Relaxed structures from a DFT study of Mn substituting for Al at the coincidence interface of NiAl(110) with O-terminated α-quartz SiO2(0001)

They can include metastable forms and reference structures, such as a clean host or a free molecule. Learned potentials proposed many of the starting structures, and made any amorphous part.

A periodic cell (Al91MnNi92O96Si40, net moment 5.3 μB), relaxed in r2SCAN with the first 54 atoms held:
320
Lattice="8.5906 0 0 0 20.2483 0 -0.2055 -1.1179 22.9978" pbc="T T T"
Al 0.323 1.729 0.011
Al 5.979 9.548 0.025
Al 0.394 13.598 -0.001
Ni 4.376 11.595 0.145
Ni 4.623 15.631 0.084
Ni 7.573 15.771 0.084
Al 6.074 5.73 0.183
Ni 1.766 19.882 0.2
Ni 4.412 19.917 0.238
Ni 7.407 20.069 0.189
Ni 7.306 3.6 0.286
Ni 2.131 4.267 0.263
Ni 1.568 7.398 0.301
Ni 7.726 11.599 0.334
Ni 4.506 3.777 0.377
Ni 7.671 7.635 0.387
Ni 3.167 9.546 0.438
Ni 1.755 11.624 0.533
O 2.204 10.683 20.132
Si 1.721 12.199 20.113
Si 6.151 -0.818 20.418
Si 1.805 7.101 20.401
Si 5.924 9.851 20.381
Si 6.051 14.707 20.443
Si 1.688 17.089 20.406
Si 5.831 4.633 20.533
Si 1.35 2.234 20.606
O 5.475 0.411 21.19
O 1.165 8.38 21.202
O 6.087 8.532 21.294
O 2.344 15.921 21.348
O 1.01 3.581 21.419
O 5.422 11.062 21.354
O 6.557 13.489 21.383
O 5.229 15.69 21.448
O 6.41 18.176 21.432
O 2.326 6.003 21.451
Al 2.36 9.73 21.535
O 0.728 17.831 21.503
O 6.87 3.853 21.569
O 1.46 12.817 21.64
O 1.416 0.973 21.668
O 4.889 5.296 21.715
Al -0.101 4.444 22.546
Al 3.287 5 22.596
Al 5.874 12.322 22.563
Al 5.809 16.915 22.613
Al 5.644 0.659 22.918
Al 0.334 8.46 22.94
Al 3.006 16.685 22.894
Al 0.069 16.781 22.876
Al 2.833 0.674 22.972
Al 2.891 12.56 22.989
Ni 1.487 14.754 22.977
Ni 4.7 13.733 1.822
Ni 4.661 17.79 1.837
Ni 7.374 17.813 1.771
Ni 7.426 13.737 1.921
Al 3.175 15.744 1.941
Ni 1.737 17.768 1.904
Ni 7.423 1.649 2.008
Al 0.363 3.655 2.035
Al 0.328 15.735 1.969
Al 6.058 15.76 1.977
Al 0.269 19.821 2.047
Ni 1.721 1.558 2.065
Ni 4.568 1.608 2.076
Ni 4.498 5.673 2.069
Ni 7.556 5.652 2.066
Al 6.008 7.649 2.085
Al 3.2 7.735 2.056
Ni 7.48 9.663 2.059
Al 6.046 11.711 2.068
Ni 1.757 13.704 2.099
Al 3.125 19.813 2.124
Al 6.003 19.863 2.062
Al 6.002 3.66 2.204
Ni 1.77 5.702 2.185
Ni 4.724 9.708 2.187
Al 3.271 11.689 2.25
Al 3.117 3.593 2.251
Al 0.374 7.698 2.267
Ni 1.692 9.721 2.31
Al 0.284 11.718 2.319
Al 0.269 17.767 3.919
Al 3.187 17.771 3.941
Al 6.029 13.746 4.047
Ni 1.753 15.746 3.956
Ni 4.621 15.769 3.981
Ni 7.455 15.75 4.002
Al 6.038 17.788 3.963
Al 0.281 1.592 4.094
Al 3.141 1.58 4.138
Al 6.037 1.594 4.111
Ni 7.496 3.619 4.114
Al 0.32 5.643 4.143
Al 6.034 5.635 4.109
Ni 7.442 7.645 4.103
Ni 4.609 7.654 4.087
Al 0.297 13.748 4.111
Al 3.22 13.743 4.08
Ni 1.686 19.808 4.076
Ni 4.601 19.804 4.065
Ni 7.458 19.809 4.067
Ni 1.685 3.612 4.179
Ni 4.591 3.611 4.171
Al 3.166 5.645 4.17
Ni 1.803 7.682 4.172
Al 0.286 9.7 4.212
Al 3.215 9.694 4.197
Al 6.069 9.687 4.157
Ni 1.782 11.716 4.24
Ni 4.659 11.709 4.224
Ni 7.42 11.744 4.216
Ni 1.722 17.795 5.885
Al 0.358 15.746 6.042
Al 3.14 15.758 6.034
Al 6.03 15.759 6.048
Ni 4.572 17.799 6.001
Ni 7.491 17.756 5.982
Ni 4.607 1.609 6.142
Ni 7.491 5.643 6.137
Al 6.032 7.645 6.131
Ni 1.776 13.714 6.147
Al 0.293 19.809 6.113
Al 3.136 19.824 6.081
Al 6.035 19.81 6.082
Ni 1.681 1.584 6.183
Ni 7.482 1.582 6.181
Al 0.304 3.624 6.214
Al 3.124 3.61 6.17
Al 6.069 3.602 6.177
Ni 4.609 5.603 6.157
Ni 1.721 5.663 6.182
Al 0.312 7.674 6.153
Al 3.201 7.679 6.18
Ni 1.734 9.709 6.199
Ni 4.65 9.679 6.198
Ni 7.465 9.692 6.173
Al 0.297 11.725 6.239
Al 3.207 11.694 6.245
Al 6.054 11.739 6.244
Ni 4.609 13.743 6.153
Ni 7.463 13.752 6.17
Ni 4.487 15.795 8.03
Ni 7.591 15.765 8.025
Al 0.357 17.777 7.956
Al 3.082 17.799 7.957
Al 6.034 17.763 7.966
Al 3.151 1.581 8.107
Ni 4.546 3.599 8.142
Al 6.091 5.621 8.109
Ni 1.771 7.665 8.144
Ni 7.447 7.675 8.111
Ni 4.55 19.788 8.058
Ni 7.47 19.794 8.135
Al 6.041 1.528 8.156
Al 0.285 1.579 8.241
Al 3.161 5.635 8.152
Al 0.282 5.682 8.226
Ni 4.627 7.638 8.172
Al 0.299 9.694 8.187
Mn 3.191 9.681 8.238
Al 6.065 9.694 8.165
Al 0.364 13.738 8.155
Al 3.217 13.726 8.2
Al 5.965 13.837 8.237
Ni 1.723 19.838 8.225
Ni 1.724 3.624 8.304
Ni 7.546 3.607 8.269
Ni 1.77 11.739 8.275
Ni 4.656 11.719 8.278
Ni 1.783 15.711 8.288
Ni 7.407 11.776 8.351
Ni 6.076 15.846 9.846
Ni 4.549 17.758 9.764
Ni 7.474 17.835 9.795
Ni 7.493 13.823 9.947
Ni 4.561 1.582 9.999
Ni 1.766 5.646 10.033
Ni 4.679 5.692 9.966
Ni 1.684 17.814 9.956
Ni 1.837 1.583 10.059
Ni 7.375 1.64 10.143
Al 5.969 3.597 10.079
Ni 7.406 5.58 10.146
Ni 0.307 7.629 10.064
Ni 4.738 9.647 10.059
Ni 7.465 9.618 10.095
Ni 1.656 9.716 10.085
Ni 1.795 13.664 10.114
Al 6.12 7.653 10.226
Ni 5.922 19.728 10.174
Al 0.132 -0.386 10.345
Al 3.253 11.616 10.329
Al 0.295 11.777 10.342
Al 0.242 15.874 10.315
Al 3.299 -0.501 10.436
Al 3.136 7.681 10.391
Al 3.293 15.819 10.355
Al 3.249 3.668 10.497
Al 0.395 3.575 10.616
Al 6.048 11.757 10.577
O 4.56 12.346 11.622
O 7.625 11.322 11.713
O 3.154 14.544 11.652
Al 6.006 17.513 11.661
O 0.193 15.344 12.019
Al 5.54 0.89 12.09
Al 0.933 8.033 12.209
Al 1.365 18.365 12.18
O 0.317 -0.428 12.315
O 3.633 4.14 12.269
O 0.648 4.183 12.316
Al 5.269 5.386 12.287
O 7.075 5.59 12.305
O 2.767 7.965 12.273
O 2.913 19.206 12.545
O 7.113 1.445 12.645
Si 3.943 13.513 12.648
O 4.612 17.171 12.689
O 7.231 17.379 12.896
O 0.476 9.44 13.095
O 4.458 1.721 13.164
Si 8.354 5.186 13.184
O 4.981 6.845 13.151
Si 8.154 10.738 13.185
Si 8.208 16.182 13.237
Si 8.281 0.654 13.385
Si 4.025 18.431 13.44
Si 4.013 3.179 13.525
Si 3.825 7.838 13.526
O 5.132 14.277 13.468
O 0.63 6.61 13.691
O 2.961 12.722 13.704
O 0.992 17.234 13.68
O 5.241 19.515 13.732
O 0.407 11.97 13.83
O 0.799 1.689 13.935
O 5.298 4.186 13.95
O 4.427 9.276 13.972
O 6.82 10.403 14.008
O 7.563 15.181 14.345
O 7.801 4.596 14.606
O 7.655 -0.166 14.656
O 2.929 3.092 14.714
Si 1.767 12.184 14.69
O 2.984 7.204 14.756
Si 6.086 14.593 14.759
O 3.298 17.931 14.805
Si 5.708 9.658 14.887
Si 6.16 -0.587 15.097
Si 1.819 17.387 15.135
Si 1.731 2.099 15.183
Si 6.323 4.402 15.23
Si 1.458 6.947 15.157
O 2.04 10.773 15.461
O 6.24 13.191 15.541
O 6.285 8.312 15.59
O 1.722 15.913 15.697
O 2.223 0.7 15.823
O 0.94 8.315 15.845
O 1.522 13.301 15.832
O 5.441 15.692 15.767
O 6.134 18.258 15.854
O 5.467 0.561 15.985
O 5.845 5.706 16.035
O 5.278 10.72 16.014
O 6.229 3.086 16.126
O 1.413 5.657 16.109
O 1.149 18.487 16.088
O 0.975 2.98 16.314
Si 1.545 9.671 16.556
Si 6.055 7.169 16.705
Si 5.725 12.131 16.651
Si 1.576 14.652 16.695
Si 5.755 16.956 16.736
Si 1.71 -0.432 16.855
Si 5.676 1.819 16.964
Si 1.24 4.373 17.091
O 2.829 9.263 17.442
O 4.394 12.654 17.389
O 0.362 10.264 17.486
O 0.204 14.777 17.54
O 4.255 2.204 17.632
O 7.387 7.073 17.627
O 4.758 7.497 17.597
O 2.881 14.74 17.636
O 4.408 17.212 17.605
O 0.466 0.125 17.694
O 6.925 11.938 17.693
O 7.056 16.72 17.668
O 2.985 -0.813 17.752
O -0.115 4.645 17.942
O 2.578 4.225 18.023
O 6.757 1.432 18.075
Si 3.863 8.546 18.446
Si 3.844 13.733 18.445
Si 8.052 11.139 18.514
Si 8.145 15.892 18.524
Si 3.874 18.387 18.595
Si 3.602 3.174 18.745
Si 7.952 5.991 18.685
Si 8.041 0.76 18.764
O 0.806 16.75 19.087
O 4.818 9.604 19.2
O 0.371 12.282 19.233
O 5.111 14.416 19.159
O 5.211 19.065 19.155
O 0.651 6.567 19.431
O 0.182 1.961 19.545
O 4.847 3.885 19.507
O 3.05 7.689 19.558
O 7.331 10.213 19.628
O 2.929 13.098 19.587
O 6.742 5.649 19.695
O 7.592 -0.399 19.784
O 2.767 2.323 19.832
O 7.418 15.316 19.833
O 2.963 17.905 19.832

A periodic cell (Al91MnNi92O96Si40, net moment 5 μB), relaxed in r2SCAN with the first 54 atoms held:
320
Lattice="8.5906 0 0 0 20.2483 0 -0.2055 -1.1179 22.9978" pbc="T T T"
Al 0.323 1.729 0.011
Al 5.979 9.548 0.025
Al 0.394 13.598 -0.001
Ni 4.376 11.595 0.145
Ni 4.623 15.631 0.084
Ni 7.573 15.771 0.084
Al 6.074 5.73 0.183
Ni 1.766 19.882 0.2
Ni 4.412 19.917 0.238
Ni 7.407 20.069 0.189
Ni 7.306 3.6 0.286
Ni 2.131 4.267 0.263
Ni 1.568 7.398 0.301
Ni 7.726 11.599 0.334
Ni 4.506 3.777 0.377
Ni 7.671 7.635 0.387
Ni 3.167 9.546 0.438
Ni 1.755 11.624 0.533
O 2.204 10.683 20.132
Si 1.721 12.199 20.113
Si 6.151 -0.818 20.418
Si 1.805 7.101 20.401
Si 5.924 9.851 20.381
Si 6.051 14.707 20.443
Si 1.688 17.089 20.406
Si 5.831 4.633 20.533
Si 1.35 2.234 20.606
O 5.475 0.411 21.19
O 1.165 8.38 21.202
O 6.087 8.532 21.294
O 2.344 15.921 21.348
O 1.01 3.581 21.419
O 5.422 11.062 21.354
O 6.557 13.489 21.383
O 5.229 15.69 21.448
O 6.41 18.176 21.432
O 2.326 6.003 21.451
Al 2.36 9.73 21.535
O 0.728 17.831 21.503
O 6.87 3.853 21.569
O 1.46 12.817 21.64
O 1.416 0.973 21.668
O 4.889 5.296 21.715
Al -0.101 4.444 22.546
Al 3.287 5 22.596
Al 5.874 12.322 22.563
Al 5.809 16.915 22.613
Al 5.644 0.659 22.918
Al 0.334 8.46 22.94
Al 3.006 16.685 22.894
Al 0.069 16.781 22.876
Al 2.833 0.674 22.972
Al 2.891 12.56 22.989
Ni 1.487 14.754 22.977
Ni 4.699 13.733 1.823
Ni 4.661 17.791 1.836
Ni 7.375 17.814 1.771
Ni 7.426 13.739 1.919
Al 3.175 15.745 1.942
Ni 1.737 17.769 1.904
Ni 7.423 1.649 2.007
Al 0.363 3.656 2.035
Al 0.328 15.736 1.969
Al 6.058 15.762 1.977
Al 0.269 19.822 2.046
Ni 1.721 1.559 2.065
Ni 4.568 1.609 2.075
Ni 4.5 5.674 2.071
Ni 7.555 5.652 2.068
Al 6.011 7.65 2.088
Al 3.202 7.736 2.056
Ni 7.482 9.664 2.056
Al 6.047 11.712 2.068
Ni 1.758 13.707 2.097
Al 3.125 19.815 2.123
Al 6.003 19.864 2.062
Al 6.003 3.662 2.204
Ni 1.768 5.703 2.183
Ni 4.725 9.709 2.188
Al 3.271 11.689 2.25
Al 3.117 3.595 2.251
Al 0.37 7.699 2.268
Ni 1.692 9.722 2.313
Al 0.283 11.719 2.318
Al 0.271 17.769 3.919
Al 3.187 17.773 3.941
Al 6.033 13.748 4.048
Ni 1.754 15.748 3.956
Ni 4.623 15.772 3.98
Ni 7.456 15.753 4.001
Al 6.039 17.791 3.963
Al 0.281 1.595 4.092
Al 3.142 1.583 4.137
Al 6.036 1.596 4.11
Ni 7.495 3.622 4.114
Al 0.317 5.646 4.145
Al 6.036 5.64 4.114
Ni 4.613 7.656 4.088
Ni 7.442 7.651 4.116
Al 3.223 13.746 4.077
Al 0.296 13.751 4.111
Ni 1.687 19.811 4.077
Ni 4.6 19.806 4.065
Ni 7.46 19.812 4.065
Ni 1.683 3.615 4.179
Ni 4.593 3.614 4.171
Al 3.166 5.644 4.167
Ni 1.802 7.682 4.165
Al 0.288 9.702 4.215
Al 3.216 9.697 4.198
Al 6.07 9.688 4.161
Ni 1.777 11.718 4.235
Ni 4.67 11.711 4.22
Ni 7.42 11.746 4.221
Ni 1.724 17.796 5.887
Al 0.356 15.75 6.042
Al 3.143 15.759 6.033
Al 6.035 15.764 6.046
Ni 4.572 17.801 6
Ni 7.492 17.763 5.982
Ni 4.607 1.612 6.14
Ni 7.489 5.653 6.149
Ni 1.773 13.719 6.141
Al 0.295 19.812 6.112
Al 3.137 19.827 6.082
Al 6.035 19.812 6.079
Ni 1.681 1.59 6.183
Ni 7.482 1.583 6.177
Al 0.3 3.629 6.213
Al 3.125 3.613 6.168
Al 6.07 3.605 6.178
Ni 4.614 5.605 6.156
Ni 1.716 5.665 6.179
Al 0.315 7.679 6.158
Al 3.2 7.664 6.154
Al 6.032 7.665 6.157
Ni 1.747 9.717 6.215
Ni 4.632 9.682 6.206
Ni 7.475 9.687 6.172
Al 0.299 11.727 6.238
Al 3.211 11.719 6.216
Ni 4.621 13.747 6.153
Ni 7.46 13.751 6.173
Al 6.055 11.721 6.264
Ni 4.489 15.801 8.029
Ni 7.593 15.769 8.027
Al 0.358 17.781 7.957
Al 3.084 17.804 7.959
Al 6.036 17.766 7.962
Al 3.152 1.582 8.106
Ni 4.544 3.6 8.142
Al 3.155 5.637 8.146
Al 6.085 5.623 8.114
Ni 1.79 7.69 8.123
Ni 7.457 7.676 8.142
Ni 4.554 19.791 8.057
Ni 7.469 19.797 8.132
Al 6.04 1.533 8.151
Al 0.285 1.581 8.238
Al 0.286 5.687 8.231
Ni 4.59 7.643 8.166
Al 0.281 9.704 8.203
Al 3.205 9.686 8.181
Mn 6.078 9.713 8.235
Al 0.373 13.745 8.151
Al 3.217 13.734 8.194
Al 5.967 13.845 8.242
Ni 1.722 19.84 8.224
Ni 1.722 3.624 8.298
Ni 7.547 3.61 8.27
Ni 1.793 11.733 8.256
Ni 4.623 11.725 8.277
Ni 7.428 11.808 8.345
Ni 1.786 15.717 8.288
Ni 6.078 15.843 9.848
Ni 4.557 17.762 9.763
Ni 7.471 17.834 9.794
Ni 4.563 1.581 9.997
Ni 1.771 5.627 10.031
Ni 4.662 5.686 9.966
Ni 1.735 9.707 10.047
Ni 7.507 13.819 9.953
Ni 1.684 17.819 9.957
Ni 1.836 1.58 10.057
Ni 7.374 1.642 10.136
Al 5.969 3.599 10.078
Ni 0.346 7.616 10.065
Ni 4.618 9.639 10.061
Ni 1.799 13.671 10.109
Ni 7.395 5.595 10.152
Al 6.073 7.659 10.197
Ni 7.519 9.583 10.187
Ni 5.926 19.732 10.175
Al 0.126 -0.385 10.346
Al 0.324 11.773 10.325
Al 0.249 15.878 10.315
Al 3.301 -0.5 10.434
Al 3.113 7.655 10.421
Al 3.242 11.631 10.351
Al 3.297 15.824 10.353
Al 3.246 3.656 10.5
Al 6.034 11.762 10.517
Al 0.393 3.572 10.613
O 4.574 12.352 11.616
O 3.16 14.545 11.648
O 7.641 11.222 11.662
Al 6.006 17.517 11.663
O 0.191 15.345 12.017
Al 5.544 0.899 12.087
Al 0.935 8.018 12.216
Al 1.365 18.368 12.181
O 0.315 -0.426 12.316
O 3.632 4.136 12.269
O 0.646 4.172 12.315
Al 5.272 5.386 12.285
O 7.079 5.586 12.303
O 2.762 7.936 12.299
O 2.912 19.207 12.549
Si 3.95 13.514 12.644
O 7.112 1.449 12.656
O 4.609 17.171 12.684
O 7.228 17.379 12.9
O 0.472 9.405 13.123
O 4.455 1.718 13.164
Si 8.355 5.176 13.185
O 4.991 6.841 13.158
Si 8.155 10.707 13.171
Si 8.208 16.182 13.237
Si 8.28 0.654 13.389
Si 4.024 18.428 13.441
Si 4.012 3.176 13.526
Si 3.826 7.82 13.544
O 5.133 14.277 13.471
O 0.634 6.595 13.697
O 2.96 12.716 13.69
O 0.991 17.234 13.678
O 5.241 19.508 13.735
O 0.406 11.956 13.787
O 0.8 1.686 13.938
O 5.298 4.182 13.95
O 4.42 9.263 13.984
O 6.808 10.403 13.987
O 7.565 15.179 14.345
O 7.8 4.584 14.606
O 7.656 -0.171 14.659
O 2.928 3.091 14.717
Si 1.757 12.179 14.667
O 2.993 7.178 14.775
Si 6.087 14.595 14.76
O 3.298 17.925 14.805
Si 5.709 9.656 14.883
Si 6.16 -0.587 15.099
Si 1.818 17.384 15.134
Si 1.732 2.096 15.186
Si 6.321 4.402 15.23
Si 1.461 6.934 15.164
O 2.025 10.773 15.45
O 6.241 13.195 15.545
O 6.297 8.317 15.591
O 1.717 15.911 15.695
O 2.226 0.697 15.824
O 0.948 8.307 15.846
O 1.501 13.301 15.804
O 5.443 15.696 15.765
O 6.132 18.263 15.866
O 5.466 0.566 15.979
O 5.847 5.711 16.028
O 5.283 10.722 16.006
O 6.223 3.092 16.135
O 1.404 5.649 16.119
O 1.148 18.485 16.087
O 0.975 2.972 16.319
Si 1.548 9.668 16.551
Si 6.061 7.171 16.703
Si 5.729 12.129 16.65
Si 1.571 14.642 16.682
Si 5.757 16.955 16.739
Si 1.713 -0.436 16.855
Si 5.676 1.818 16.965
Si 1.237 4.364 17.099
O 2.838 9.27 17.432
O 4.4 12.641 17.398
O 0.367 10.256 17.489
O 0.206 14.768 17.54
O 4.255 2.197 17.637
O 7.392 7.068 17.625
O 4.764 7.5 17.595
O 2.882 14.72 17.616
O 4.412 17.203 17.613
O 2.989 -0.82 17.747
O 0.471 0.12 17.699
O 6.934 11.932 17.686
O 7.062 16.714 17.665
O 2.578 4.219 18.027
O -0.117 4.637 17.952
O 6.76 1.427 18.071
Si 3.864 8.548 18.442
Si 3.845 13.728 18.443
Si 8.056 11.134 18.513
Si 8.148 15.885 18.522
Si 3.876 18.384 18.597
Si 3.603 3.17 18.748
Si 7.952 5.988 18.687
Si 8.044 0.758 18.764
O 0.809 16.744 19.087
O 4.817 9.604 19.201
O 0.372 12.279 19.233
O 5.108 14.417 19.159
O 5.212 19.065 19.155
O 0.65 6.564 19.434
O 0.183 1.961 19.544
O 4.849 3.883 19.507
O 3.045 7.691 19.55
O 7.331 10.211 19.627
O 2.927 13.101 19.587
O 6.74 5.652 19.696
O 7.593 -0.4 19.785
O 2.769 2.32 19.836
O 7.418 15.313 19.832
O 2.962 17.907 19.834

A periodic cell (Al91MnNi92O96Si40, net moment 5.2 μB), relaxed in r2SCAN with the first 54 atoms held:
320
Lattice="8.5906 0 0 0 20.2483 0 -0.2055 -1.1179 22.9978" pbc="T T T"
Al 0.323 1.729 0.011
Al 5.979 9.548 0.025
Al 0.394 13.598 -0.001
Ni 4.376 11.595 0.145
Ni 4.623 15.631 0.084
Ni 7.573 15.771 0.084
Al 6.074 5.73 0.183
Ni 1.766 19.882 0.2
Ni 4.412 19.917 0.238
Ni 7.407 20.069 0.189
Ni 7.306 3.6 0.286
Ni 2.131 4.267 0.263
Ni 1.568 7.398 0.301
Ni 7.726 11.599 0.334
Ni 4.506 3.777 0.377
Ni 7.671 7.635 0.387
Ni 3.167 9.546 0.438
Ni 1.755 11.624 0.533
O 2.204 10.683 20.132
Si 1.721 12.199 20.113
Si 6.151 -0.818 20.418
Si 1.805 7.101 20.401
Si 5.924 9.851 20.381
Si 6.051 14.707 20.443
Si 1.688 17.089 20.406
Si 5.831 4.633 20.533
Si 1.35 2.234 20.606
O 5.475 0.411 21.19
O 1.165 8.38 21.202
O 6.087 8.532 21.294
O 2.344 15.921 21.348
O 1.01 3.581 21.419
O 5.422 11.062 21.354
O 6.557 13.489 21.383
O 5.229 15.69 21.448
O 6.41 18.176 21.432
O 2.326 6.003 21.451
Al 2.36 9.73 21.535
O 0.728 17.831 21.503
O 6.87 3.853 21.569
O 1.46 12.817 21.64
O 1.416 0.973 21.668
O 4.889 5.296 21.715
Al -0.101 4.444 22.546
Al 3.287 5 22.596
Al 5.874 12.322 22.563
Al 5.809 16.915 22.613
Al 5.644 0.659 22.918
Al 0.334 8.46 22.94
Al 3.006 16.685 22.894
Al 0.069 16.781 22.876
Al 2.833 0.674 22.972
Al 2.891 12.56 22.989
Ni 1.487 14.754 22.977
Ni 4.7 13.733 1.818
Ni 4.662 17.791 1.838
Ni 7.373 17.815 1.77
Ni 7.426 13.738 1.917
Al 3.177 15.747 1.942
Ni 1.738 17.77 1.904
Ni 7.424 1.651 2.008
Al 0.364 3.656 2.034
Al 0.325 15.738 1.969
Al 6.059 15.762 1.98
Al 0.269 19.823 2.046
Ni 1.721 1.56 2.064
Ni 4.568 1.609 2.076
Ni 4.498 5.673 2.068
Ni 7.557 5.653 2.066
Al 3.2 7.736 2.057
Al 6.01 7.651 2.086
Ni 7.48 9.665 2.061
Al 6.047 11.711 2.068
Ni 1.756 13.709 2.095
Al 3.125 19.815 2.123
Al 6.003 19.864 2.062
Al 6.002 3.662 2.203
Ni 1.768 5.703 2.184
Ni 4.723 9.71 2.193
Al 3.27 11.689 2.249
Al 3.117 3.594 2.251
Al 0.372 7.701 2.268
Ni 1.692 9.723 2.314
Al 0.283 11.718 2.319
Al 0.268 17.771 3.917
Al 3.19 17.774 3.941
Al 6.032 13.75 4.041
Ni 1.75 15.755 3.951
Ni 4.625 15.773 3.99
Ni 7.454 15.752 4.011
Al 6.039 17.789 3.966
Al 0.282 1.595 4.093
Al 3.142 1.584 4.137
Al 6.037 1.597 4.111
Ni 7.496 3.621 4.111
Al 0.319 5.647 4.145
Al 6.036 5.638 4.109
Ni 4.612 7.654 4.085
Ni 7.443 7.651 4.11
Al 3.217 13.749 4.07
Al 0.3 13.753 4.107
Ni 1.687 19.812 4.075
Ni 4.602 19.807 4.066
Ni 7.459 19.813 4.066
Ni 1.684 3.616 4.179
Ni 4.593 3.614 4.17
Al 3.166 5.646 4.168
Ni 1.8 7.685 4.17
Al 0.287 9.702 4.219
Al 3.217 9.697 4.202
Al 6.068 9.691 4.167
Ni 1.777 11.717 4.238
Ni 4.667 11.713 4.216
Ni 7.421 11.745 4.224
Ni 1.722 17.802 5.88
Al 0.361 15.754 6.042
Al 3.139 15.766 6.03
Ni 4.578 17.804 6.003
Ni 7.489 17.765 5.983
Ni 4.61 1.616 6.141
Ni 7.491 5.651 6.142
Al 6.035 7.653 6.136
Ni 1.773 13.72 6.147
Ni 4.597 13.762 6.114
Ni 7.479 13.759 6.148
Al 6.035 15.753 6.075
Al 0.294 19.816 6.112
Al 3.138 19.831 6.08
Al 6.037 19.815 6.082
Ni 1.682 1.591 6.182
Ni 7.482 1.587 6.179
Al 0.303 3.63 6.214
Al 3.124 3.616 6.169
Al 6.072 3.608 6.177
Ni 4.614 5.607 6.156
Ni 1.716 5.67 6.183
Al 0.31 7.684 6.161
Al 3.203 7.666 6.157
Ni 1.75 9.714 6.217
Ni 4.642 9.689 6.224
Ni 7.461 9.702 6.186
Al 0.302 11.725 6.24
Al 3.212 11.719 6.219
Al 6.049 11.764 6.264
Ni 4.476 15.816 8.034
Ni 7.61 15.778 8.036
Al 0.363 17.785 7.953
Al 3.08 17.811 7.951
Al 6.038 17.767 7.974
Al 3.154 1.585 8.106
Ni 4.546 3.605 8.141
Al 3.161 5.64 8.148
Al 6.088 5.627 8.112
Ni 1.792 7.685 8.131
Ni 7.443 7.683 8.134
Ni 4.554 19.793 8.056
Ni 7.472 19.799 8.134
Al 6.043 1.534 8.156
Al 0.285 1.585 8.241
Al 0.284 5.691 8.229
Ni 4.611 7.653 8.159
Al 0.296 9.691 8.206
Al 3.191 9.673 8.193
Al 6.075 9.699 8.184
Al 0.36 13.734 8.15
Al 3.242 13.725 8.193
Ni 1.723 19.845 8.223
Ni 1.724 3.629 8.302
Ni 7.549 3.613 8.269
Ni 1.799 11.726 8.26
Ni 4.617 11.673 8.281
Ni 7.438 11.752 8.348
Mn 5.961 13.815 8.276
Ni 1.788 15.711 8.278
Ni 6.085 15.851 9.843
Ni 4.541 17.758 9.765
Ni 7.491 17.837 9.797
Ni 4.563 1.588 9.998
Ni 1.773 5.646 10.03
Ni 4.671 5.698 9.967
Ni 4.669 9.639 10.032
Ni 7.533 13.811 9.977
Ni 1.691 17.816 9.955
Ni 1.838 1.589 10.057
Ni 7.377 1.646 10.145
Al 5.971 3.605 10.076
Ni 7.401 5.596 10.148
Ni 0.329 7.631 10.062
Ni 7.456 9.609 10.113
Ni 1.73 9.7 10.058
Ni 1.8 13.659 10.099
Al 6.089 7.663 10.228
Ni 5.924 19.728 10.173
Al 0.137 -0.38 10.343
Al 0.327 11.748 10.331
Al 3.301 15.806 10.348
Al 0.264 15.874 10.316
Al 3.301 -0.495 10.426
Al 3.139 7.665 10.421
Al 3.249 11.615 10.358
Al 3.25 3.67 10.498
Al 6.035 11.78 10.538
Al 0.395 3.584 10.612
O 4.56 12.339 11.631
O 3.16 14.538 11.648
O 7.638 11.27 11.678
Al 6.012 17.538 11.658
O 0.191 15.341 12.018
Al 5.538 0.89 12.087
Al 0.941 8.023 12.211
Al 1.365 18.367 12.18
O 0.319 -0.424 12.312
O 3.636 4.14 12.269
O 0.648 4.178 12.315
Al 5.269 5.388 12.289
O 7.077 5.586 12.303
O 2.768 7.945 12.296
O 7.114 1.445 12.638
O 2.909 19.203 12.555
Si 3.943 13.51 12.65
O 4.618 17.174 12.679
O 7.236 17.386 12.89
O 0.468 9.417 13.103
O 4.459 1.72 13.165
Si 8.354 5.18 13.184
O 4.991 6.842 13.165
Si 8.15 10.719 13.17
Si 8.207 16.184 13.234
Si 8.28 0.656 13.382
Si 4.025 18.425 13.441
Si 4.013 3.178 13.526
Si 3.828 7.825 13.546
O 5.128 14.276 13.474
O 0.632 6.6 13.695
O 2.953 12.722 13.702
O 0.993 17.232 13.677
O 5.239 19.51 13.734
O 0.402 11.958 13.808
O 0.796 1.691 13.935
O 5.298 4.183 13.952
O 4.419 9.267 13.99
O 6.807 10.401 13.987
O 7.56 15.186 14.342
O 7.8 4.588 14.605
O 7.653 -0.166 14.652
O 2.927 3.091 14.713
Si 1.755 12.18 14.68
O 2.99 7.183 14.773
Si 6.084 14.596 14.76
O 3.304 17.914 14.805
Si 5.71 9.657 14.886
Si 6.16 -0.586 15.097
Si 1.82 17.381 15.132
Si 1.73 2.098 15.183
Si 6.323 4.402 15.231
Si 1.458 6.938 15.163
O 2.03 10.771 15.456
O 6.245 13.197 15.545
O 6.296 8.318 15.593
O 1.716 15.907 15.694
O 2.223 0.698 15.82
O 0.944 8.31 15.845
O 1.502 13.297 15.821
O 5.441 15.695 15.768
O 6.136 18.261 15.86
O 5.468 0.563 15.983
O 5.848 5.71 16.031
O 5.286 10.725 16.01
O 6.226 3.09 16.133
O 1.403 5.652 16.117
O 1.152 18.484 16.084
O 0.975 2.974 16.317
Si 1.546 9.668 16.554
Si 6.061 7.171 16.705
Si 5.73 12.133 16.651
Si 1.569 14.645 16.689
Si 5.755 16.958 16.738
Si 1.71 -0.435 16.852
Si 5.676 1.819 16.966
Si 1.236 4.366 17.097
O 2.834 9.266 17.437
O 4.398 12.651 17.392
O 0.364 10.259 17.489
O 0.201 14.773 17.541
O 4.254 2.2 17.635
O 7.391 7.07 17.627
O 4.763 7.5 17.596
O 2.878 14.729 17.626
O 4.408 17.211 17.607
O 0.464 0.12 17.691
O 6.931 11.937 17.692
O 7.057 16.719 17.669
O 2.985 -0.814 17.75
O 2.576 4.221 18.027
O -0.117 4.638 17.95
O 6.757 1.43 18.076
Si 3.864 8.547 18.443
Si 3.844 13.731 18.444
Si 8.054 11.137 18.514
Si 8.145 15.89 18.524
Si 3.874 18.388 18.596
Si 3.602 3.172 18.747
Si 7.952 5.988 18.687
Si 8.043 0.758 18.762
O 0.807 16.748 19.087
O 4.817 9.604 19.201
O 0.372 12.281 19.233
O 5.109 14.418 19.159
O 5.21 19.066 19.155
O 0.651 6.564 19.433
O 0.185 1.958 19.542
O 4.848 3.884 19.506
O 3.047 7.69 19.554
O 7.331 10.212 19.628
O 2.929 13.099 19.587
O 6.74 5.652 19.697
O 7.593 -0.4 19.784
O 2.769 2.321 19.836
O 7.418 15.315 19.834
O 2.962 17.906 19.833
